Relaxed surfaces of BiSbTe3 (P2/m)

Miller indices refer to the conventional cell with roughly a = 7.7 Å, b = 4.4 Å, c = 11.4 Å, beta = 102.9°. A slab's termination, or an adsorbate's site, needn't be the most stable one. Unless it was free, the lattice is the bulk crystal's, which may come from another functional.

A (001) slab (4 Bi, 4 Sb and 12 Te atoms), relaxed in r2SCAN+rVV10:
20
Lattice="4.3621 0 0 0 7.5594 0 0 0 32.2248" pbc="T T F"
Te 2.181 6.39 7.228
Te 0 2.454 7.275
Bi 0 5.058 8.915
Sb 2.181 1.257 8.953
Te 0 0.009 10.938
Te 2.181 3.795 10.944
Sb 2.181 6.324 12.918
Bi 0 2.521 12.959
Te 0 5.117 14.603
Te 2.181 1.198 14.668
Te 2.181 3.867 17.557
Te 0 7.507 17.622
Bi 0 2.544 19.266
Sb 2.181 6.3 19.306
Te 2.181 1.27 21.281
Te 0 5.056 21.287
Bi 0 0.007 23.31
Sb 2.181 3.808 23.272
Te 0 2.611 24.95
Te 2.181 6.234 24.997

A (001) slab (6 Bi, 6 Sb and 18 Te atoms), relaxed in r2SCAN+rVV10 with the first 10 atoms held:
30
Lattice="4.3621 0 0 0 7.5594 0 0 0 42.4507" pbc="T T F"
Te 2.181 3.875 17.456
Te 0 7.521 17.526
Bi 0 2.558 19.192
Sb 2.181 6.315 19.234
Te 2.181 1.285 21.225
Te 0 5.065 21.225
Sb 2.181 3.815 23.217
Bi 0 0.013 23.258
Te 0 2.608 24.925
Te 2.181 6.255 24.995
Te 2.181 6.411 7.129
Te 0 2.474 7.171
Sb 2.181 1.275 8.845
Bi 0 5.077 8.819
Te 0 0.029 10.833
Te 2.181 3.814 10.839
Sb 2.181 6.344 12.808
Bi 0 2.541 12.858
Te 0 5.14 14.496
Te 2.181 1.214 14.561
Te 2.181 1.357 27.89
Te 0 4.99 27.955
Bi 0 0.029 29.592
Sb 2.181 3.786 29.643
Te 0 2.541 31.618
Te 2.181 6.316 31.612
Sb 2.181 1.295 33.605
Bi 0 5.053 33.631
Te 0 0.097 35.28
Te 2.181 3.719 35.321
